Relaxed structures: amorphous Nb55Si29Ti16 oxide

A learned potential made each cell by melting and quenching, and DFT then relaxed it at 0 K.

A cell of the glass, with its volume free (Nb16O68Si9Ti5), relaxed in r2SCAN+rVV10:
98
Lattice="11.1652 0 0 0 11.1652 0 0 0 11.1652" pbc="T T T"
Nb 2.104 9.493 0.364
O 3.558 8.212 0.561
Nb 10.545 3.298 0.697
O 8.583 6.399 0.7
Ti 8.299 9.962 0.811
Ti 4.205 3.936 1.102
O 5.734 6.771 1.104
O 5.871 3.062 1.182
O 2.762 11.034 1.36
O 3.056 2.563 1.566
O 3.472 5.737 1.558
O 10.694 1.721 1.674
O 10.299 4.808 1.836
O 9.63 9.415 1.899
O 7.02 10.63 1.879
O 1.106 9.031 2.001
Si 8.89 5.643 2.093
Si 3.229 1.103 2.267
O 7.794 4.51 2.439
O 4.805 0.809 2.645
Si 6.455 3.622 2.59
Nb 4.782 6.626 2.755
Si 10.982 9.486 2.833
O 5.153 4.614 2.87
O 5.112 8.748 3.244
Si 10.615 1.339 3.273
O 8.932 6.735 3.282
Nb 5.812 10.567 3.333
O -0.001 11.005 3.392
O 3.157 7.203 3.607
O 2.522 1.077 3.731
O 9.114 1.371 3.814
O 6.713 2.555 3.774
O 0.254 2.614 3.942
O 10.695 8.505 4.126
O 11.067 5.758 4.544
O 5.743 6.496 4.466
O 7.022 11.044 4.613
Nb 3.47 8.709 4.725
O 1.956 9.668 4.881
O 4.344 10.507 4.909
Nb 0.712 4.129 4.985
Nb 9.749 7.128 4.988
Nb 7.747 1.699 5.153
O 2.471 4.361 5.302
Nb 2.699 0.4 5.524
O 8.675 3.357 5.613
O 5.423 3.998 5.636
O 8.165 5.909 5.583
O 0.837 0.782 5.972
Nb 6.253 5.608 6.032
O 3.526 2 6.076
O 3.61 7.952 6.389
O 9.32 8.554 6.403
O 9.114 0.955 6.512
O 6.5 1.557 6.649
O 11.123 3.894 6.64
Nb 3.796 3.748 6.845
Ti 9.112 4.642 6.801
O 10.183 6.31 6.888
O 6.309 7.269 7.117
O 4.457 5.59 7.179
Nb 10.715 0.724 7.309
O 2.958 10.85 7.327
O 7.375 4.536 7.619
O 2.237 3.77 8.005
Nb 4.674 7.461 7.969
Nb 9.952 7.916 8.047
Si 5.881 1.724 8.136
O 0.702 7.943 8.096
O 4.929 3.046 8.168
O 4.784 9.26 8.367
O 10.467 10.308 8.364
O 11.121 1.995 8.514
O 9.623 4.161 8.609
Si 3.865 10.58 8.641
Ti 0.586 3.903 8.713
O 4.999 0.563 8.788
O 8.407 6.918 8.922
O 7.137 2.052 9.137
O 0.68 5.672 9.187
O 3.077 6.924 9.2
Si 1.439 7.105 9.317
Nb 7.888 3.752 9.387
O 5.549 6.994 9.743
O 9.89 8.575 9.92
O 2.998 10.264 9.938
Si 10.358 10.129 10.025
O 6.976 4.937 10.377
Nb 7.386 6.951 10.488
O 0.671 3.464 10.595
O 4.099 4.696 10.657
O 1.238 7.878 10.688
O 9.113 10.968 10.682
O 0.523 10.46 10.813
O 8.988 3.16 10.96
Ti 4.112 6.584 11.032
O 7.343 8.73 11.04

A cell of the glass, with its volume free (Nb18O71Si8Ti5), relaxed in r2SCAN+rVV10:
102
Lattice="11.3534 0 0 0 11.3534 0 0 0 11.3534" pbc="T T T"
O 10.415 10.151 0.075
O 7.993 0.454 0.259
Nb 2.332 1.535 0.293
Nb 10.215 0.672 0.436
O 6.224 2.517 0.444
O 9.484 2.619 0.362
Si 2.373 4.494 0.717
O 3.898 3.931 0.765
O 4.506 7.876 0.834
O 0.48 1.301 0.974
Si 6.996 1.335 1.242
O 5.92 5.518 1.238
O 9.673 5.31 1.367
O 5.864 0.326 1.763
O 3.346 1.188 1.805
O 1.744 4.617 2.184
O 1.852 8.424 2.177
O 9.741 0.435 2.304
O 7.762 2.047 2.487
Si 4.494 0.315 2.627
O 10.229 7.542 2.585
Nb 3.67 8.259 2.647
O 4.028 10.123 2.615
Si 9.412 6.147 2.753
O 7.819 6.393 2.885
O 3.815 6.234 2.954
Nb 5.947 6.146 3.066
Si 9.066 1.494 3.311
O 5.616 7.894 3.428
Ti 0.443 8.011 3.355
O 10.111 2.622 3.792
O 1.042 6.531 3.941
O 3.662 3.612 3.99
Nb 2.355 5.009 3.987
O 4.702 0.975 4.066
O 9.885 5.315 4.056
O 6.112 4.819 4.468
O 3.105 8.4 4.525
O 8.491 0.812 4.68
O 0.95 4.049 4.88
O 11.225 8.855 4.975
Ti 4.188 2.401 5.189
Nb 10.457 3.873 5.209
O 2.55 1.646 5.539
O 3.061 5.961 5.527
O 8.323 3.554 5.646
Si 7.149 4.662 5.738
O 6.03 2.421 5.839
O 7.611 6.221 5.938
Nb 7.471 1.353 6.154
Nb 3.406 7.71 6.214
O 1.577 10.58 6.213
O 4.704 9.154 6.522
O 6.659 11.036 6.516
O 10.618 2.549 6.621
Nb 0.202 9.324 6.705
O 3.857 3.606 6.776
O 10.572 5.254 6.808
O 1.812 8.136 7.04
O 10.374 10.901 6.994
Nb 2.398 0.652 7.092
O 7.212 8.519 7.139
Si 6.071 9.68 7.173
O 6.447 4.594 7.282
O 4.801 6.578 7.283
O 4.279 1.014 7.554
O 8.464 1.524 7.724
Nb 6.994 6.755 7.71
Ti 4.664 4.745 7.764
O 10.533 8.05 7.85
Nb 10.412 1.169 7.923
O 1.055 1.372 8.127
Nb 10.541 6.084 8.408
O 2.979 10.54 8.431
O 8.543 6.232 8.476
O 5.821 9.912 8.783
O 0.531 9.896 8.885
O 1.072 6.238 8.956
Ti 4.607 0.285 9.213
O 8.755 9.905 9.321
O 6.081 7.178 9.502
O 4.819 4.456 9.598
O 10.335 4.568 9.644
O 6.277 0.796 9.658
O 3.22 7.84 9.703
O 10.277 1.019 9.797
Nb 10.373 9.006 9.884
Nb 2.216 9.728 9.952
Ti 7.337 10.707 10.138
O 3.56 1.441 10.242
Si 1.887 6.947 10.155
O 9.997 7.292 10.262
Nb 5.18 8.453 10.57
O 4.112 10.125 10.583
O 7.525 4.542 10.671
O 1.03 8.249 10.693
O 1.787 11.073 11.102
Nb 9.281 4.328 11.171
O 6.68 9.403 11.207
O 1.636 3.29 11.25
Nb 5.625 4.201 11.289
O 2.283 5.902 11.292

A cell of the glass, with its volume free (Nb16O68Si9Ti5), relaxed in r2SCAN+rVV10:
98
Lattice="10.9998 0 0 0 10.9998 0 0 0 10.9998" pbc="T T T"
O 5.635 2.406 0.133
O 3.469 9.091 0.106
Si 2.546 10.485 0.118
O 8.526 3.006 0.235
O 4.007 0.412 0.338
O 9.3 8.774 0.41
O 6.2 9.186 0.404
O 0.454 3.642 0.556
O 4.457 6.463 0.605
Si 5.84 5.656 0.891
Nb 0.595 5.756 1.048
Si 10.822 8.984 0.959
O 0.595 7.633 1.337
O 6.987 6.735 1.37
Nb 7.744 8.441 1.456
Nb 5.028 10.104 1.512
O 2.288 10.379 1.75
O 0.829 1.361 1.914
O 5.657 4.535 2.046
Ti 1.434 3.074 2.069
O 1.876 5.014 2.097
O 3.3 2.73 2.201
O 10.769 10.012 2.19
O 5.371 0.834 2.43
O 10.263 5.512 2.436
O 6.962 10.045 2.436
Nb 5.082 2.798 2.614
Si 1.038 10.95 2.627
O 4.498 8.983 2.903
O 8.644 8.286 3.032
O 0.301 3.264 3.452
O 7.393 2.072 3.609
Si 10.438 4.597 3.748
Ti 6.792 0.279 3.829
O 1.301 10.859 4.202
O 8.95 4.241 4.281
O 5.093 2.992 4.374
O 6.652 8.237 4.631
Si 8.244 2.877 4.767
O 0.418 5.313 4.838
Nb 4.881 8.665 4.829
O 5.433 10.744 4.865
O 8.214 10.708 4.888
Nb 8.682 8.659 5.005
O 9.967 7.396 5.088
O 9.413 1.892 5.262
O 3.967 7.131 5.37
O 3.253 9.795 5.502
O 10.266 9.927 5.533
Si 9.597 0.427 5.946
O 7.218 3.257 5.985
Nb 1.321 10.107 6.007
O 4.043 1.69 6.195
O 1.196 8.235 6.239
Nb 0.354 6.481 6.259
O 4.405 4.427 6.448
O 0.203 0.856 6.548
Nb 5.442 2.858 6.548
O 8.056 8.369 6.746
Nb 4.378 10.906 6.84
Ti 4.283 6.119 6.921
O 5.296 9.163 6.856
O 6.287 0.888 6.988
O 1.85 5.626 7.203
O 5.966 6.587 7.209
O 2.439 0.043 7.327
O 9.937 5.966 7.282
O 8.835 0.326 7.369
O 1.845 2.711 8.04
Si 7.41 0.403 8.101
Nb 6.773 8.124 8.159
O 0.406 10.022 8.168
Nb 0.926 1.161 8.384
O 5.466 2.995 8.536
O 4.502 0.451 8.711
O 3.746 5.848 8.746
O 7.071 9.938 8.715
Nb 2.033 4.613 8.899
O 8.589 4.231 9.031
O 0.204 4.525 8.992
O 2.273 8.255 8.994
Ti 9.536 6.171 9.117
O 7.96 7.115 9.232
O 10.716 7.62 9.192
Si 0.774 8.82 9.158
O 7.496 1.51 9.26
O 5.148 7.926 9.304
O 10.568 1.93 9.398
Nb 7.189 3.304 9.924
O 2.063 0.592 9.984
Nb 4.285 1.898 9.954
O 3.142 3.37 10.055
Nb 3.627 7.325 10.096
Ti 10.051 3.508 10.315
O 1.907 5.905 10.427
O 6.369 4.931 10.547
O 0.795 9.566 10.715
O 9.942 5.542 10.821

A cell of the glass, with its volume free (Nb16O68Si9Ti5), relaxed in r2SCAN+rVV10:
98
Lattice="11.633 0 0 0 11.633 0 0 0 11.633" pbc="T T T"
O 11.231 7.608 0.025
O 5.011 0.099 0.083
O 2.384 3.815 0.305
Nb 3.392 5.427 0.377
O 8.811 8.591 0.366
O 1.4 6.169 0.546
O 2.215 1.226 0.665
O 8.953 3.198 0.808
O 7.177 1.349 0.94
Si 9.958 9.532 1.045
Si 1.929 2.669 1.378
O 0.348 2.884 1.747
Ti 10.523 3.961 1.794
Nb 0.311 7.183 1.863
O 9.18 10.685 1.894
O 3.813 6.182 1.964
O 10.867 8.738 2.157
Nb 7.821 2.405 2.283
O 10.992 5.695 2.407
O 2.862 2.894 2.674
O 6.3 3.353 2.922
O 1.848 7.637 2.857
O 9.452 3.35 3.08
Si 9.312 11.368 3.336
O 8.261 0.98 3.41
O 10.839 0.251 3.583
Nb 3.214 6.705 3.87
O 4.369 4.942 4.203
O 1.91 5.228 4.193
O 8.081 6.603 4.212
O 4.819 7.701 4.158
Si 5.548 3.794 4.312
Nb 2.686 3.566 4.522
O 1.275 2.183 4.615
O 8.968 10.414 4.559
O 4.559 2.59 4.841
Nb 11.587 1.031 5.148
O 6.812 9.186 5.21
O 6.706 4.218 5.337
O 2.566 7.523 5.488
Si 5.62 8.159 5.521
Nb 7.739 5.813 5.684
Si 8.065 9.991 5.812
O 10.272 1.984 5.943
O 9.522 4.866 5.913
O 6.204 6.849 6.26
O 2.791 3.417 6.366
O 0.537 11.521 6.449
O 5.141 0.585 6.452
O 4.547 8.871 6.504
O 9.129 9.089 6.666
Ti 4.023 1.981 6.773
Si 3.072 8.295 6.838
O 7.582 11.179 6.761
O 11.225 7.052 7.008
O 7.88 2.249 7.402
O 2.189 9.526 7.376
Ti 6.585 0.863 7.527
Nb 10.355 5.313 7.47
O 8.595 6.648 7.497
O 2.667 0.941 7.575
O 11.203 3.707 7.707
Nb 9.664 2.237 7.841
O 5.262 2.633 7.904
O 3.154 7.156 7.973
Nb 10.197 8.307 7.961
O 9.794 0.416 8.125
Nb 1.622 11.171 8.18
O 11.366 9.625 8.5
O 8.963 4.424 8.655
O 6.275 5.153 8.781
O 3.641 4.691 8.915
Si 2.884 6.106 9.124
Ti 7.752 6.081 9.172
O 6.342 0.405 9.26
O 1.284 5.818 9.341
O 10.289 6.694 9.321
O 0.365 0.256 9.443
O 9.085 9.386 9.506
Nb 5.194 3.77 9.566
O 2.838 11.03 9.734
O 9.92 2.406 9.762
Nb 10.267 11.062 9.815
O 7.24 7.664 9.91
O 4.028 2.2 10.15
O 6.973 2.929 10.244
O 8.774 0.195 10.63
Nb 8.671 3.595 10.568
O 3.419 6.671 10.565
Si 7.962 8.888 10.647
Nb 11.565 6.075 10.675
O 8.209 5.4 10.828
Ti 6.88 0.18 10.984
Nb 3.485 0.671 10.967
O 6.887 10.017 11.041
O 4.944 4.536 11.325
O 10.749 4.603 11.407
O 10.815 10.292 11.506

A cell of the glass, with its volume free (Nb18O71Si9Ti4), relaxed in r2SCAN+rVV10:
102
Lattice="11.3677 0 0 0 11.3677 0 0 0 11.3677" pbc="T T T"
O 5.826 2.543 0.145
O 7.652 8.188 0.085
O 0.292 8.813 0.083
Nb 5.721 4.527 0.199
Nb 9.31 3.689 0.311
O 9.184 10.318 0.433
O 1.477 3.461 0.48
Nb 1.83 7.82 0.636
O 7.593 4.268 0.839
O 1.119 6.088 0.818
O 5.786 10.205 0.814
O 9.525 1.916 0.999
O 2.884 9.557 1.144
Nb 7.469 9.657 1.274
Nb 3.892 11.037 1.376
O 3.491 7.157 1.458
Nb 10.55 9.563 1.477
O 10.52 4.411 1.594
O 4.814 4.788 1.85
Nb 1.063 4.495 1.981
O 7.892 0.242 2.269
Si 9.399 0.946 2.271
O 9.34 8.555 2.291
O 2.584 0.687 2.41
O 10.632 11.266 2.449
O 0.924 8.339 2.52
O 2.756 3.393 2.635
O 5.129 0.239 2.789
O 5.774 6.868 2.927
Ti 4.009 6.482 2.956
O 6.908 9.11 2.976
O 6.26 2.885 3.17
O 2.023 5.732 3.167
Ti 6.531 1.117 3.362
Ti 4.568 3.576 3.352
O 0.387 2.899 3.451
O 9.277 1.901 3.587
Nb 2.252 1.882 3.865
O 10.911 6.224 3.886
O 8.258 6.206 4.157
Nb 1.075 7.355 4.169
Nb 6.994 7.601 4.158
O 3.229 7.881 4.202
O 4.035 2.085 4.368
Si 10.41 2.732 4.407
O 4.232 4.993 4.478
Si 9.666 5.727 4.815
O 9.755 4.124 4.859
O 1.767 0.449 5.011
O 6.844 0.648 5.067
O 0.147 8.459 5.336
O 7.866 8.951 5.349
O 2.036 3.38 5.439
O 5.658 7.399 5.469
O 5.303 9.995 5.532
O 10.767 1.871 5.718
Ti 2.821 4.871 5.796
O 1.684 6.292 5.766
Nb 4.169 8.642 5.785
Nb 7.356 10.541 6.112
O 9.711 6.387 6.301
O 9.067 11.271 6.342
O 2.612 9.815 6.516
Si 1.788 11.226 6.506
Si 10.354 0.755 6.816
O 0.237 11.114 7.005
Nb 10.88 7.826 7.13
O 3.708 4.876 7.451
O 4.077 7.94 7.546
O 2.496 0.886 7.555
O 9.757 8.964 7.727
O 6.701 10.166 7.819
O 8.885 4.023 7.949
O 7.225 1.902 8.032
O 1.241 8.106 7.963
O 9.911 1.546 8.166
Si 8.664 2.515 8.52
O 10.75 6.474 8.625
Nb 9.088 5.75 8.744
Nb 2.764 8.75 8.693
O 4.159 10.385 8.828
O 7.675 7.043 8.916
O 4.274 2.02 9.1
Nb 3.82 3.969 9.071
Si 5.738 10.159 9.118
O 1.922 3.639 9.23
Nb 2.676 0.549 9.435
O 5.831 3.975 9.427
O 1.787 10.313 9.41
Nb 6.209 1.99 9.733
O 5.797 8.685 9.764
O 6.241 0.099 9.943
O 8.225 2.592 10.115
O 1.208 1.427 10.217
Si 6.826 7.522 10.225
O 10.747 3.412 10.288
O 2.731 7.793 10.278
Si 0.924 3.029 10.369
O 9.096 5.329 10.476
O 3.851 4.742 10.742
O 6.087 6.257 10.904
O 3.682 0.547 11.144

A cell of the glass, with its volume free (Nb16O68Si9Ti5), relaxed in r2SCAN+rVV10:
98
Lattice="11.4601 0 0 0 11.4601 0 0 0 11.4601" pbc="T T T"
Nb 4.203 2.321 0.034
O 9.631 4.608 0.134
O 3.852 10.551 0.617
O 2.18 1.719 0.694
O 4.622 5.872 0.851
O 1.857 8.606 0.971
Nb 2.504 5.263 1.115
O 1.154 11.062 1.143
O 7.429 10.347 1.202
O 0.54 5.395 1.31
O 11.376 2.755 1.38
O 4.427 2.29 1.827
Si 1.388 2.405 1.949
Nb 10.572 4.417 1.99
O 6.219 8.045 2.014
Nb 2.48 10.145 2.149
O 2.253 3.742 2.25
O 8.805 3.393 2.369
Si 7.265 9.226 2.356
O 2.92 6.356 2.527
Ti 4.585 7.267 2.528
O 8.722 8.521 2.621
O 9.776 6.053 2.694
O 3.771 8.809 2.755
O 6.533 1.616 3.006
O 3.635 0.062 3.099
O 1.232 1.712 3.425
Si 9.142 7.251 3.522
Nb 4.712 1.445 3.612
O 6.232 4.282 3.58
Nb 7.712 2.915 3.702
O 11.142 3.805 3.817
O 6.866 10.006 3.764
O 1.464 10.096 3.77
O 5.05 6.692 4.267
O 7.832 6.694 4.321
Si 0.519 2.638 4.587
O 3.966 2.916 4.574
O 10.115 7.776 4.736
O 8.535 1.629 4.788
Nb 6.436 5.61 4.859
O 5.444 0.781 5.279
O 7.926 4.099 5.393
Si 1.646 10.048 5.371
O 9.214 10.686 5.447
O 11.104 1.634 5.547
O 1.604 3.266 5.626
Nb 6.988 10.264 5.634
O 2.676 8.783 5.685
Si 3.177 3.247 5.96
Nb 9.904 9.026 6.104
O 0.218 9.678 6.052
O 2.277 11.346 6.098
O 7.867 8.763 6.226
O 5.288 9.815 6.288
Nb 9.51 1.066 6.358
O 3.616 4.657 6.643
O 6.21 5.272 6.763
O 7.363 0.276 6.888
O 3.652 2.088 7.016
Ti 5.699 1.208 7.12
Nb 3.869 8.752 7.11
O 9.011 2.586 7.291
Ti 7.689 3.892 7.261
O 5.347 7.499 7.257
O 6.352 2.805 7.698
Ti 2.82 0.524 7.772
Nb 4.486 5.903 7.814
O 10.032 8.227 7.803
O 3.043 7.108 7.935
O 9.993 0.039 7.96
O 3.297 10.069 8.298
O 4.882 0.337 8.396
O 1.396 0.897 8.655
O 8.369 4.827 8.759
Si 10.371 8.346 9.39
O 4.931 5.52 9.576
O 0.467 8.062 9.608
Si 9.818 11.36 9.573
O 9.909 9.779 9.952
O 8.382 0.429 10.09
O 3.297 0.955 10.185
O 9.483 7.223 10.174
O 6.089 9.961 10.158
O 3.853 8.586 10.268
O 1.872 10.23 10.294
Nb 4.272 10.545 10.293
O 10.976 0.663 10.429
Nb 8.651 5.575 10.428
Nb 2.071 8.117 10.683
Nb 1.356 0.43 10.794
O 2.197 6.296 10.925
O 5.629 0.836 11.143
O 5.701 3.562 11.149
Si 5.469 5.171 11.112
Ti 7.033 11.191 11.096
O 3.207 3.898 11.24
O 6.972 5.853 11.167
